Relaxed structures from a DFT study of one Li atom on free-standing monolayer h-BN with a single B vacancy

They can include metastable forms and reference structures, such as a clean host or a free molecule. Learned potentials proposed many of the starting structures, and made any amorphous part.

A slab (B35LiN36), relaxed in r2SCAN+rVV10:
72
Lattice="14.9964 0 0 -7.4982 12.9873 0 0 0 14" pbc="T T F"
N 7.496 1.444 6.147
N 6.247 3.608 6.138
N 8.746 3.608 6.138
B 7.496 4.329 6.133
N 4.997 5.772 6.148
N 7.496 5.772 6.143
N 9.995 5.772 6.148
N -1.251 7.937 6.148
N 1.248 7.937 6.148
B -0.002 8.658 6.148
B 5 0.001 6.214
B 7.496 0.001 6.157
B 9.993 0.001 6.214
N 4.997 1.444 6.193
N 9.995 1.444 6.192
B 3.745 2.163 6.227
B 6.246 2.165 6.153
B 8.746 2.165 6.153
B 11.247 2.163 6.227
N 3.748 3.607 6.188
N 11.245 3.608 6.188
B -0.002 4.332 6.248
B 2.5 4.331 6.204
B 4.997 4.329 6.152
B 9.996 4.329 6.152
B 12.492 4.331 6.204
N -2.502 5.774 6.16
N -0.002 5.774 6.175
N 2.498 5.774 6.16
B -1.252 6.494 6.158
B 1.248 6.494 6.158
B 3.748 6.493 6.154
B 6.247 6.494 6.159
B 8.746 6.494 6.159
B 11.245 6.493 6.154
N -3.75 7.935 6.17
N 3.746 7.935 6.17
N 6.247 7.936 6.203
N 8.746 7.936 6.204
B -2.501 8.658 6.167
B 2.497 8.658 6.167
B 4.996 8.654 6.221
B 7.496 8.66 6.243
B 9.996 8.654 6.221
N -2.5 10.1 6.19
N -0.002 10.101 6.153
N 2.496 10.1 6.19
B -1.251 10.823 6.169
B 1.247 10.823 6.168
N -1.25 12.265 6.17
N 1.246 12.265 6.17
N 2.5 1.444 6.333
N 12.493 1.445 6.332
N -1.256 3.617 6.278
N 1.252 3.617 6.278
N -4.994 10.093 6.3
N 4.991 10.093 6.299
N 7.496 10.098 6.349
B -3.748 10.821 6.267
B 3.744 10.821 6.266
N -3.741 12.265 6.294
N 3.737 12.265 6.293
B 2.502 0.001 6.417
B 12.491 0.001 6.416
B 1.251 2.168 6.408
B 13.742 2.168 6.408
B 6.245 10.819 6.424
B 8.748 10.819 6.425
N -0.002 1.556 6.688
N -6.154 12.211 6.7
N 6.151 12.212 6.696
Li -0.004 0.008 7.866

A slab (B35N36, net moment 1 μB), relaxed in r2SCAN+rVV10:
71
Lattice="14.9964 0 0 -7.4982 12.9873 0 0 0 14" pbc="T T F"
B 2.497 0.034 6.942
B 4.998 0.006 6.903
B 7.496 0 6.898
B 9.994 -0.001 6.93
N 5.006 1.447 6.892
N 7.501 1.442 6.886
N 9.997 1.442 6.911
N 2.519 1.462 6.939
B 3.764 2.176 6.907
B 6.254 2.166 6.881
B 8.749 2.163 6.89
B 11.245 2.165 6.923
N 3.757 3.616 6.9
N 6.253 3.608 6.873
N 8.75 3.605 6.878
N 11.248 3.607 6.91
B -2.502 4.332 6.928
B 0.002 4.338 6.949
B 2.509 4.341 6.919
B 5.005 4.331 6.882
B 7.502 4.327 6.872
B 9.999 4.327 6.89
N -2.5 5.775 6.911
N -0.002 5.78 6.92
N 2.5 5.779 6.902
N 4.999 5.771 6.882
N 7.5 5.767 6.874
N 9.999 5.769 6.887
B -1.252 6.498 6.913
B 1.248 6.498 6.909
B 3.749 6.493 6.894
B 6.249 6.486 6.884
B 8.749 6.487 6.883
B 11.245 6.494 6.898
N -3.752 7.938 6.9
N -1.255 7.94 6.906
N 1.245 7.939 6.906
N 3.743 7.932 6.905
N 6.245 7.925 6.905
N 8.747 7.928 6.895
B 4.993 8.643 6.923
B 7.495 8.638 6.911
B -2.504 8.661 6.905
B -0.005 8.66 6.907
B 2.494 8.657 6.911
B 9.992 8.655 6.906
N -5.002 10.1 6.923
N -2.505 10.104 6.907
N -0.006 10.102 6.907
N 2.491 10.098 6.923
N 7.491 10.073 6.943
B -3.756 10.826 6.917
B -1.255 10.824 6.904
B 1.244 10.821 6.914
B 8.717 10.807 6.944
N -3.751 12.268 6.921
N -1.253 12.267 6.899
N 1.246 12.264 6.912
B 12.492 0.013 7.005
N 12.492 1.445 6.963
B 1.284 2.182 6.995
B 13.732 2.162 7.003
N -1.248 3.618 6.961
N 1.259 3.632 6.955
N 4.982 10.08 6.961
B 3.741 10.815 6.953
B 6.25 10.784 7
N -6.156 12.212 6.958
N 3.74 12.258 6.964
N 0.021 1.596 7.125
N 6.127 12.171 7.128
